Relaxed structures from a DFT study of interstitial H near the interface of amorphous Al2O3 on amorphous In3GaZn2O8

They can include metastable forms and reference structures, such as a clean host or a free molecule. Learned potentials proposed many of the starting structures, and made any amorphous part.

A periodic cell (Al52Ga10HIn30O158Zn20, charge -1), relaxed in r2SCAN:
271
Lattice="11 0 0 0 11 0 0 0 26.1985" pbc="T T T"
O 0.383 10.134 0.206
In 8.297 3.509 0.318
O 7.538 9.447 0.261
In 2.53 3.762 0.611
O 5.567 7.117 0.6
Zn 6.912 0.214 0.823
Zn 3.549 0.391 0.771
O 9.277 5.188 0.964
Ga 5.734 5.225 1.055
In 3.497 7.46 1.107
In 9.406 9.144 1.133
O 5.94 3.169 1.152
O 1.353 7.774 1.178
O 3.85 5.219 1.411
In 0.133 6.055 1.458
Zn 0.04 2.488 1.615
O 9.17 2.276 1.708
O 3.278 9.712 1.718
O 3.267 2.087 1.894
Zn 1.339 9.753 1.983
O 1.034 4.034 2.302
O 5.855 0.122 2.437
O 9.492 7.493 2.424
O 0.86 0.836 2.588
O 8.87 10.566 2.584
O 6.566 5.629 2.728
Zn 8.49 5.738 2.667
In 5.301 2.125 2.82
O 4.003 7.279 3.162
Zn 4.101 5.199 3.409
Ga 2.328 1.621 3.474
Zn 8.867 2.784 3.525
In 4.33 9.546 3.523
Ga 10.337 0.124 3.558
O 0.625 6.571 3.644
O 0.245 9.466 3.662
O 7.158 2.01 3.931
O 9.462 4.556 4.014
O 3.645 0.517 4.217
O 4.707 3.56 4.209
Ga 10.217 7.747 4.163
O 6.178 8.972 4.202
In 7.284 10.753 4.162
Zn 2.379 7.189 4.319
In 0.659 4.52 4.384
In 6.416 6.918 4.518
O 10.041 1.569 4.608
O 1.781 2.658 4.896
O 2.685 5.352 4.851
O 8.529 7.198 4.984
O 3.019 8.842 5.139
Zn 1.198 9.446 5.425
In 6.336 2.923 5.634
O 8.878 10.233 5.551
O 6.837 5.031 5.651
O 6.37 0.544 5.991
Zn 4.327 0.575 6.027
O 10.837 8.1 5.971
In 8.946 5.064 6.05
In 3.19 3.962 6.219
O 5.242 7.018 6.274
O 0.083 4.965 6.375
In 9.175 1.111 6.481
Zn 1.207 1.655 6.513
O 4.542 2.43 6.631
O 8.152 3.017 6.761
In 8.843 8.483 6.822
O 1.23 10.742 6.808
In 4.009 8.4 7.074
Zn 5.91 5.541 7.316
Zn 0.273 6.626 7.402
O 10.648 2.011 7.534
O 9.144 6.493 7.622
O 4.319 10.425 7.621
O 2.149 2.906 7.739
O 1.996 8.008 7.704
In 6.441 10.855 8.034
O 4.211 4.776 8.069
O 7.2 8.864 8.057
Ga 1.003 9.578 8.194
O 8.379 0.641 8.388
In 4.017 2.587 8.722
O 10.191 9.361 8.737
O 5.979 1.79 8.929
In 7.834 2.813 8.884
O 6.852 4.841 8.927
In 0.401 3.094 9.077
O 4.471 8.132 9.241
Zn 8.65 5.645 9.276
O 0.42 6.837 9.469
Zn 2.368 7.409 9.574
O 9.491 3.915 9.745
O 1.8 9.72 9.861
In 3.933 10.145 9.889
O 3.257 1.133 10.03
In 4.922 5.207 10.048
In 6.601 8.27 9.997
In 9.362 0.078 10.134
Ga 10.233 8.058 10.149
O 6.054 10.331 10.243
O 10.866 1.44 10.429
O 1.843 3.737 10.408
O 8.556 7.262 10.419
Zn 1.493 0.485 10.701
O 4.657 3.274 10.739
Zn 6.032 1.589 10.928
O 8.034 1.68 10.888
O 3.252 6.339 10.921
O 6.072 6.514 11.176
O 10.038 9.432 11.486
Ga 3.035 2.752 11.581
In 1.46 5.306 11.774
In 9.361 2.951 11.876
H 0.568 6.784 11.994
O 3.7 9.539 12.023
Zn 7.928 6.347 12.117
In 4.484 7.492 12.245
O 2.112 1.322 12.361
O 10.915 4.06 12.616
O 8.003 4.496 12.588
O 6.243 8.625 12.624
O 5.293 1.27 12.684
O 2.885 4.13 12.834
Zn 5.466 10.379 12.797
O 10.012 1.349 13.296
Ga 9.958 8.866 13.275
O 8.684 7.53 13.495
Ga 0.83 1.376 13.633
In 2.423 9.366 13.647
O 0.608 8.246 13.884
O 3.423 7.476 13.992
Ga 5.869 2.077 14.207
O 5.687 3.922 14.213
Al 0.035 4.162 14.341
Al 7.555 4.199 14.273
Zn 3.871 4.583 14.306
O 7.685 2.399 14.496
In 7.128 8.521 14.547
O 1.276 10.85 14.557
O 6.309 10.45 14.659
O 1.175 5.399 14.813
O 9.388 9.866 14.783
O 0.864 2.719 14.859
O 9.436 4.471 15.054
In 9.127 1.042 15.213
Al 0.755 7.055 15.174
O 7.267 5.66 15.378
O 3.116 9.4 15.695
O 5.201 1.581 15.919
O 4 5.757 15.878
Al 3.667 7.648 15.864
O 5.613 7.659 15.912
Al 8.939 5.904 16.01
O 10.159 7.203 15.96
Al 6.096 0.063 16.271
O 2.912 3.495 16.331
Al 9.721 8.937 16.302
Al 1.804 10.461 16.25
Al 5.73 5.822 16.382
O 1.963 7.077 16.426
Al 2.221 5.197 16.522
Al 1.187 2.573 16.622
O 8.032 8.482 16.618
O 7.781 0.371 16.784
O 10.311 1.964 16.793
O 2.031 1.059 16.899
O 0.257 9.678 16.937
Al 4.452 2.862 16.958
O 0.498 4.227 17.144
O 5.671 4.163 17.233
O 5.471 9.851 17.39
Al 9.72 3.514 17.467
Al 6.49 8.263 17.477
O 8.834 5.103 17.582
O 7.965 2.839 17.875
O 3.948 7.737 17.888
O 6.59 6.391 17.959
Al 7.201 4.418 18.131
O 2.564 10.188 18.243
O 2.466 5.282 18.335
Al 7.879 1.173 18.351
O 4.162 1.98 18.449
Al 4.088 9.393 18.367
Al 2.5 1.066 18.721
Al 0.803 9.575 18.676
O 1.377 2.521 18.78
Al 2.678 6.935 18.829
Al 1.073 4.354 19.034
O 6.438 0.568 19.205
O 1.293 7.958 19.169
O 6.792 8.544 19.242
O 10.112 3.439 19.271
O 10.123 9.062 19.298
O 9.282 0.832 19.389
Al 10.837 1.812 19.543
O 10.994 5.707 19.508
O 0.759 0.173 19.568
Al 7.176 6.812 19.675
O 7.441 4.724 19.889
Al 10.636 7.407 19.926
Al 5.026 1.519 19.953
Al 9.382 5.014 20.002
O 8.88 6.792 20.047
O 4.508 9.367 20.16
Al 6.353 9.977 20.315
Al 9.444 10.314 20.292
O 3.316 0.854 20.414
O 3.405 6.767 20.464
O 1.84 4.268 20.84
O 5.851 2.832 20.937
O 5.898 6.4 20.862
O 7.94 10.18 21.111
O 0.412 1.886 21.278
Al 6.077 4.648 21.294
Al 4.775 7.758 21.259
O 5.525 0.357 21.426
Al 0.919 0.175 21.471
Al 3.754 10.46 21.51
Al 2.916 5.486 21.557
O 0.1 7.426 21.647
O 2.04 9.809 21.565
O 9.729 4.673 21.727
O 10.381 10.39 21.764
O 6.128 8.761 21.973
Al 1.368 3.086 22.062
O 4.329 4.575 22.171
Al 6.403 1.703 22.26
Al 1.669 8.136 22.391
Al 0.111 5.753 22.551
O 3.601 8.25 22.57
O 8.098 2.147 22.682
O 1.897 6.295 22.741
Al 7.532 9.489 22.679
O 7.126 4.778 22.812
Al 8.688 3.877 22.907
O 2.762 2.393 22.964
O 0.667 4.053 23.299
O 3.927 10.879 23.333
O 0.977 0.413 23.453
Al 4.107 3.414 23.499
O 8.974 8.855 23.492
Al 10.446 9.977 23.461
O 7.012 10.979 23.646
O 5.548 2.373 23.677
Al 2.611 0.875 23.886
O 0.739 8.789 23.878
O 10.11 5.947 23.995
O 4.996 6.39 24.07
Al 8.34 1.231 24.234
Al 6.542 5.711 24.231
Al 4.116 7.85 24.199
Al 5.355 10.739 24.381
O 9.267 3.48 24.547
Al 9.287 7.371 24.492
O 9.78 0.283 24.581
O 7.566 7.058 24.833
O 5.365 9.034 24.813
Al 10.964 4.081 24.908
O 3.982 3.403 25.276
O 2.805 8.034 25.348
Al 0.468 0.707 25.369
O 2.296 0.774 25.57
Al 5.646 2.582 25.601
O 6.568 4.554 25.569
O 7.419 1.749 25.655
Al 1.013 8.447 25.654
O 5.141 0.742 25.829
O 0.336 2.451 25.829
Al 6.547 8.163 25.822
O 10.24 7.862 25.875
O 1.041 5.029 25.973

A periodic cell (Al52Ga10HIn30O158Zn20, charge -1), relaxed in r2SCAN:
271
Lattice="11 0 0 0 11 0 0 0 26.1985" pbc="T T T"
O 0.378 10.124 0.198
In 8.303 3.496 0.317
O 7.528 9.442 0.258
In 2.537 3.756 0.617
O 5.571 7.11 0.618
Zn 6.899 0.203 0.835
Zn 3.557 0.376 0.772
O 9.258 5.178 0.993
Ga 5.739 5.219 1.065
In 3.491 7.447 1.098
In 9.389 9.13 1.134
O 5.95 3.163 1.159
O 1.342 7.764 1.174
O 3.856 5.209 1.42
In 0.114 6.051 1.448
Zn 0.04 2.469 1.592
O 9.171 2.254 1.709
O 3.281 9.702 1.721
O 3.289 2.067 1.904
Zn 1.342 9.736 1.965
O 1.035 4.006 2.28
O 9.447 7.488 2.441
O 5.855 0.103 2.459
O 0.864 0.827 2.563
O 8.856 10.543 2.595
Zn 8.472 5.709 2.697
In 5.318 2.116 2.826
O 6.541 5.619 2.765
O 3.961 7.283 3.154
Zn 4.136 5.208 3.42
Ga 10.345 0.119 3.519
Ga 2.342 1.577 3.463
Zn 8.868 2.746 3.531
In 4.318 9.504 3.539
O 0.593 6.54 3.628
O 0.248 9.462 3.643
O 7.159 1.982 3.949
O 9.455 4.519 4.025
O 3.622 0.457 4.249
O 4.717 3.55 4.222
Ga 10.193 7.737 4.159
O 6.168 8.943 4.224
In 7.29 10.713 4.193
In 0.665 4.47 4.339
Zn 2.344 7.161 4.3
O 10.018 1.513 4.615
In 6.449 6.904 4.58
O 2.679 5.324 4.832
O 1.782 2.607 4.878
O 8.549 7.152 5.045
O 2.986 8.792 5.173
Zn 1.188 9.476 5.405
In 6.348 2.909 5.646
O 8.858 10.164 5.619
O 6.865 5.015 5.698
O 10.86 8.094 5.922
Zn 4.351 0.547 6.045
O 6.394 0.525 6.022
In 8.981 5.017 6.075
In 3.185 3.909 6.181
O 0.138 4.882 6.334
O 5.177 6.956 6.269
In 9.155 1.048 6.504
Zn 1.213 1.58 6.492
O 4.558 2.411 6.635
O 8.154 2.979 6.78
In 8.915 8.434 6.935
O 1.178 10.67 6.873
In 3.95 8.341 7.089
Zn 0.402 6.593 7.174
Zn 5.881 5.512 7.334
O 10.641 2.019 7.451
O 4.322 10.369 7.615
O 2.156 2.843 7.697
O 9.351 6.428 7.654
O 1.887 7.848 7.76
O 7.172 8.786 8.041
O 4.196 4.746 8.105
In 6.455 10.809 8.053
Ga 0.934 9.474 8.236
O 8.398 0.59 8.449
In 4.004 2.581 8.725
O 10.221 9.067 8.821
O 5.968 1.768 8.943
In 7.816 2.814 8.89
O 6.863 4.851 8.935
In 0.393 3.042 9.017
O 4.405 8.095 9.236
Zn 8.674 5.652 9.28
O 9.515 3.914 9.726
Zn 2.422 7.482 9.667
O 1.819 9.69 9.853
In 3.946 10.146 9.889
O 3.26 1.118 10.029
In 6.62 8.243 10.008
In 4.916 5.217 10.071
O 0.628 6.703 10.076
O 6.065 10.282 10.227
In 9.243 0.146 10.294
O 1.867 3.652 10.331
O 10.85 1.44 10.388
O 8.515 7.227 10.431
Ga 10.265 7.984 10.472
Zn 1.471 0.478 10.652
O 4.643 3.285 10.758
O 7.986 1.807 10.914
Zn 6.001 1.715 10.961
O 3.263 6.341 11.035
O 6.045 6.525 11.199
In 1.45 5.31 11.537
O 9.831 9.604 11.538
Ga 3.021 2.737 11.593
In 9.373 3.087 11.849
O 3.703 9.538 12.029
H 10.517 7.409 12.066
Zn 7.917 6.376 12.158
O 2.083 1.301 12.334
In 4.515 7.508 12.32
O 10.876 4.387 12.54
O 7.947 4.506 12.572
O 6.27 8.658 12.628
O 5.247 1.286 12.682
O 2.792 4.139 12.807
Zn 5.475 10.403 12.763
Ga 9.958 8.712 13.23
O 10.003 1.509 13.259
Ga 0.814 1.398 13.614
O 8.606 7.464 13.639
In 2.431 9.414 13.67
O 3.428 7.525 14.033
O 0.653 8.271 13.956
Ga 5.83 2.082 14.214
O 5.631 3.927 14.186
Al 7.51 4.206 14.26
Al 0.063 4.273 14.277
Zn 3.805 4.582 14.286
O 7.643 2.416 14.504
In 7.124 8.601 14.574
O 1.266 10.903 14.57
O 9.382 9.861 14.734
O 6.28 10.512 14.654
O 0.883 2.807 14.766
O 1.204 5.459 14.859
O 9.45 4.525 14.977
In 9.099 1.05 15.164
Al 0.774 7.104 15.258
O 7.236 5.629 15.388
O 3.101 9.438 15.722
O 5.175 1.603 15.932
O 3.992 5.778 15.873
Al 3.675 7.682 15.891
O 5.613 7.684 15.919
Al 8.929 5.929 15.952
O 10.158 7.233 15.993
Al 6.083 0.096 16.282
O 2.91 3.513 16.299
Al 9.709 8.974 16.28
Al 1.786 10.502 16.267
Al 5.718 5.839 16.383
Al 1.167 2.609 16.533
Al 2.237 5.216 16.534
O 1.981 7.104 16.509
O 8.022 8.539 16.633
O 10.307 2.007 16.701
O 7.775 0.397 16.772
O 1.998 1.109 16.903
O 0.242 9.712 16.94
Al 4.441 2.891 16.962
O 0.511 4.228 17.149
O 5.658 4.184 17.244
O 5.464 9.879 17.395
Al 9.722 3.526 17.455
O 8.837 5.112 17.531
Al 6.484 8.285 17.485
O 7.965 2.854 17.865
O 3.965 7.768 17.901
O 6.595 6.411 17.954
Al 7.211 4.441 18.108
O 2.55 10.229 18.241
Al 7.877 1.192 18.344
O 2.482 5.282 18.345
Al 4.075 9.429 18.369
O 4.149 2.008 18.452
Al 2.486 1.107 18.727
Al 0.788 9.597 18.681
O 1.369 2.537 18.843
Al 2.668 6.954 18.804
Al 1.082 4.36 19.036
O 6.434 0.59 19.201
O 1.291 7.981 19.171
O 6.785 8.559 19.25
O 10.094 3.448 19.264
O 10.116 9.073 19.304
O 9.28 0.849 19.383
O 10.996 5.713 19.501
O 0.742 0.183 19.592
Al 10.832 1.834 19.576
Al 7.177 6.822 19.67
Al 5.022 1.541 19.95
O 7.443 4.742 19.875
Al 10.636 7.417 19.921
Al 9.383 5.022 20.003
O 8.882 6.801 20.045
O 4.501 9.394 20.16
Al 6.35 9.997 20.314
Al 9.444 10.331 20.292
O 3.315 0.876 20.417
O 3.397 6.786 20.452
O 5.853 2.851 20.933
O 1.836 4.286 20.851
O 5.896 6.414 20.859
O 7.937 10.196 21.111
Al 4.768 7.775 21.242
O 0.395 1.895 21.312
Al 6.078 4.664 21.286
O 5.525 0.378 21.427
Al 0.911 0.182 21.487
Al 3.752 10.484 21.509
Al 2.918 5.505 21.551
O 0.104 7.43 21.642
O 2.042 9.823 21.577
O 9.73 4.674 21.728
O 10.373 10.396 21.773
O 6.119 8.775 21.969
Al 1.374 3.096 22.065
O 4.328 4.589 22.17
Al 6.397 1.727 22.256
Al 1.67 8.142 22.387
Al 0.117 5.759 22.548
O 3.602 8.246 22.568
O 8.094 2.147 22.694
O 1.9 6.305 22.745
Al 7.528 9.489 22.671
O 7.125 4.782 22.81
Al 8.688 3.88 22.91
O 2.764 2.401 22.971
O 0.673 4.063 23.302
O 3.929 10.886 23.336
O 0.981 0.414 23.467
Al 4.107 3.429 23.503
O 8.965 8.848 23.489
Al 10.435 9.966 23.463
O 5.548 2.387 23.679
O 7.009 10.964 23.655
Al 2.616 0.883 23.895
O 0.73 8.784 23.878
O 10.115 5.958 23.989
O 4.987 6.376 24.096
Al 8.324 1.205 24.232
Al 6.538 5.703 24.235
Al 4.107 7.838 24.195
Al 5.353 10.728 24.384
Al 9.278 7.368 24.489
O 9.774 0.274 24.58
O 9.268 3.505 24.553
O 7.56 7.051 24.836
O 5.352 9.023 24.82
Al 10.97 4.076 24.904
O 3.982 3.4 25.283
O 2.796 8.025 25.346
Al 0.469 0.697 25.358
O 2.298 0.774 25.58
Al 5.65 2.581 25.602
O 6.568 4.545 25.574
O 7.42 1.743 25.655
Al 1.003 8.439 25.65
O 5.146 0.737 25.831
O 0.331 2.442 25.814
Al 6.538 8.153 25.824
O 10.227 7.851 25.881
O 1.037 5.022 25.979

A periodic cell (Al52Ga10HIn30O158Zn20, net moment 1 μB), relaxed in r2SCAN:
271
Lattice="11 0 0 0 11 0 0 0 26.1985" pbc="T T T"
O 7.523 9.463 0.244
O 0.334 10.057 0.194
In 8.236 3.509 0.397
In 2.546 3.739 0.638
O 5.536 7.151 0.63
Zn 6.92 0.23 0.81
Zn 3.589 0.33 0.768
O 9.214 5.179 1.01
Ga 5.723 5.259 1.048
In 3.457 7.447 1.098
In 9.377 9.091 1.092
O 5.961 3.183 1.151
O 1.301 7.713 1.154
O 3.844 5.209 1.415
In 0.091 5.998 1.435
Zn 0.044 2.423 1.617
O 9.175 2.244 1.724
O 3.264 9.667 1.741
O 3.29 2.028 1.905
Zn 1.324 9.698 1.947
O 1.022 3.99 2.272
O 5.845 0.119 2.433
O 9.429 7.48 2.431
O 0.851 0.778 2.544
O 8.846 10.516 2.574
Zn 8.447 5.718 2.716
In 5.329 2.125 2.809
O 6.513 5.611 2.765
O 3.923 7.252 3.163
Ga 2.336 1.509 3.448
Zn 4.119 5.19 3.414
Ga 10.322 0.092 3.503
Zn 8.873 2.735 3.548
O 0.558 6.497 3.643
O 0.231 9.429 3.627
In 4.278 9.452 3.577
O 7.159 1.98 3.953
O 9.439 4.515 4.04
Ga 10.182 7.726 4.14
In 7.26 10.698 4.149
O 4.688 3.522 4.229
O 6.159 8.915 4.184
O 3.551 0.371 4.296
In 0.635 4.423 4.349
Zn 2.31 7.106 4.301
O 10.042 1.494 4.617
In 6.412 6.886 4.58
O 1.754 2.556 4.846
O 2.641 5.277 4.841
O 8.533 7.13 5.052
O 2.974 8.685 5.24
Zn 1.194 9.451 5.345
O 8.834 10.154 5.591
In 6.348 2.869 5.665
O 6.828 4.991 5.71
O 10.859 8.087 5.916
O 6.35 0.484 5.991
Zn 4.305 0.532 6.083
In 3.204 3.802 6.096
In 8.941 5.035 6.078
O 5.223 7.001 6.329
O 0.09 4.786 6.395
In 9.143 1.041 6.482
Zn 1.209 1.49 6.453
O 4.579 2.389 6.683
O 8.2 2.98 6.767
O 1.355 10.59 6.827
In 8.856 8.44 6.883
Zn 0.394 6.564 7.069
In 3.908 8.297 7.15
Zn 5.833 5.49 7.34
O 10.698 1.708 7.598
O 2.16 2.762 7.611
O 9.385 6.485 7.678
O 4.299 10.333 7.671
O 1.781 7.74 7.973
In 6.419 10.818 8.033
O 7.194 8.82 8.143
O 4.196 4.76 8.176
Ga 0.981 9.505 8.229
O 8.343 0.613 8.416
In 3.916 2.665 8.81
O 10.198 9.238 8.767
O 5.933 1.774 8.883
In 7.779 2.829 8.869
In 0.375 3.153 8.861
O 6.883 4.862 8.93
Zn 8.652 5.67 9.262
O 4.355 8.074 9.326
O 9.503 3.936 9.668
Zn 2.474 7.358 9.776
O 1.773 9.868 9.843
In 3.896 10.139 9.895
O 1.925 3.766 10.04
In 5.011 5.15 10.12
In 6.589 8.296 10.091
In 9.365 0.22 10.163
O 3.359 1.163 10.217
Ga 10.111 8.224 10.319
O 6.006 10.363 10.319
O 10.857 1.615 10.483
O 8.561 7.248 10.453
Zn 1.472 0.645 10.662
O 4.803 3.228 10.813
O 0.613 7.208 10.849
Zn 6.102 1.525 10.857
O 8.034 1.766 10.898
O 3.261 6.205 11.14
O 6.072 6.523 11.237
O 9.881 9.621 11.555
In 1.766 4.84 11.728
In 9.455 3.044 11.789
H 0.773 7.505 11.773
Ga 3.576 2.215 11.915
O 3.728 9.498 12.013
Zn 7.944 6.358 12.161
In 4.514 7.471 12.367
O 2.164 1.004 12.478
O 10.958 4.312 12.547
O 8.048 4.501 12.562
O 6.273 8.642 12.63
O 5.149 1.315 12.697
Zn 5.454 10.378 12.754
O 2.991 3.661 12.926
O 10.036 1.487 13.288
Ga 9.931 8.952 13.306
O 8.688 7.583 13.493
O 0.625 8.18 13.591
In 2.422 9.511 13.62
Ga 0.835 1.337 13.671
O 3.337 7.561 14.008
Ga 5.882 2.082 14.242
O 5.692 3.923 14.172
Al 7.559 4.208 14.237
Al 0.066 4.213 14.3
Zn 3.817 4.401 14.435
O 7.683 2.408 14.476
In 7.141 8.584 14.557
O 6.311 10.543 14.612
O 1.126 10.796 14.635
O 1.263 5.424 14.698
O 0.912 2.766 14.795
O 9.396 9.911 14.812
O 9.466 4.509 14.997
Al 0.815 7.089 15.017
In 9.14 1.087 15.205
O 7.274 5.687 15.32
O 3.13 9.478 15.671
O 4 5.807 15.838
O 10.21 7.251 15.828
O 5.194 1.607 15.934
Al 8.959 5.963 15.933
Al 3.648 7.702 15.853
O 5.619 7.705 15.878
Al 6.101 0.092 16.268
O 2.954 3.549 16.277
Al 5.733 5.862 16.334
Al 9.752 8.95 16.317
Al 1.807 10.484 16.299
O 1.935 7.13 16.352
Al 2.216 5.264 16.506
Al 1.198 2.614 16.58
O 8.061 8.468 16.605
O 10.338 2.023 16.73
O 7.79 0.399 16.764
O 2.058 1.113 16.867
Al 4.468 2.902 16.975
O 0.261 9.696 16.964
O 0.533 4.284 17.064
O 5.686 4.201 17.183
Al 9.734 3.567 17.409
O 5.481 9.864 17.363
O 8.848 5.156 17.509
Al 6.504 8.279 17.465
O 7.983 2.884 17.817
O 6.585 6.422 17.924
O 3.917 7.773 17.857
Al 7.217 4.468 18.083
O 2.567 10.232 18.211
Al 7.879 1.224 18.329
O 2.468 5.329 18.31
Al 4.089 9.424 18.348
O 4.164 2.047 18.463
Al 2.506 1.119 18.715
O 1.381 2.571 18.743
Al 0.807 9.61 18.696
Al 2.684 6.967 18.851
Al 1.075 4.396 19.016
O 6.431 0.614 19.159
O 10.134 3.485 19.199
O 1.304 7.996 19.176
O 6.784 8.566 19.225
O 10.121 9.098 19.289
O 9.289 0.877 19.355
O 10.994 5.754 19.442
O 0.769 0.218 19.55
Al 10.842 1.855 19.525
Al 7.169 6.828 19.663
O 7.445 4.765 19.842
Al 9.386 5.044 19.949
Al 10.627 7.439 19.907
Al 5.041 1.57 19.968
O 8.879 6.821 20.014
O 4.496 9.395 20.135
Al 6.341 10.016 20.287
Al 9.435 10.358 20.269
O 3.309 0.9 20.401
O 3.401 6.784 20.473
O 1.823 4.306 20.838
O 5.896 6.422 20.855
O 5.878 2.861 20.959
O 7.928 10.225 21.075
O 0.412 1.919 21.256
Al 6.093 4.667 21.302
Al 4.773 7.785 21.26
O 5.527 0.396 21.385
Al 0.919 0.207 21.47
O 2.039 9.834 21.541
Al 3.754 10.506 21.481
O 9.78 4.655 21.632
Al 2.903 5.514 21.579
O 0.083 7.449 21.627
O 10.372 10.425 21.741
O 6.11 8.809 21.958
Al 1.349 3.118 22.057
O 4.321 4.603 22.18
Al 6.461 1.704 22.298
Al 1.649 8.16 22.373
Al 0.057 5.769 22.518
O 3.576 8.249 22.564
O 8.127 2.285 22.683
Al 7.501 9.577 22.658
O 7.136 4.859 22.818
O 1.841 6.302 22.751
O 2.735 2.432 22.986
Al 8.766 4.08 22.966
O 0.604 4.054 23.308
O 3.938 10.915 23.294
O 0.988 0.433 23.427
Al 10.397 9.989 23.431
Al 4.104 3.434 23.503
O 8.924 8.895 23.47
O 6.983 0.083 23.572
O 5.546 2.41 23.68
O 9.787 5.889 23.785
Al 2.62 0.884 23.877
O 0.698 8.803 23.854
O 4.94 6.405 24.106
Al 6.498 5.749 24.234
Al 4.083 7.881 24.199
Al 8.496 1.487 24.255
Al 5.365 10.782 24.35
Al 9.191 7.376 24.425
O 9.794 0.313 24.563
O 9.301 3.353 24.588
O 7.494 7.105 24.839
O 5.327 9.076 24.809
Al 0.033 3.849 24.945
O 3.967 3.391 25.289
O 2.761 8.029 25.34
Al 0.499 0.601 25.354
O 2.319 0.633 25.555
Al 5.646 2.584 25.587
O 6.556 4.588 25.571
Al 0.967 8.397 25.621
O 7.424 1.777 25.654
O 5.151 0.756 25.821
O 0.41 2.327 25.849
O 10.206 7.773 25.804
Al 6.493 8.201 25.829
O 0.985 4.944 25.956
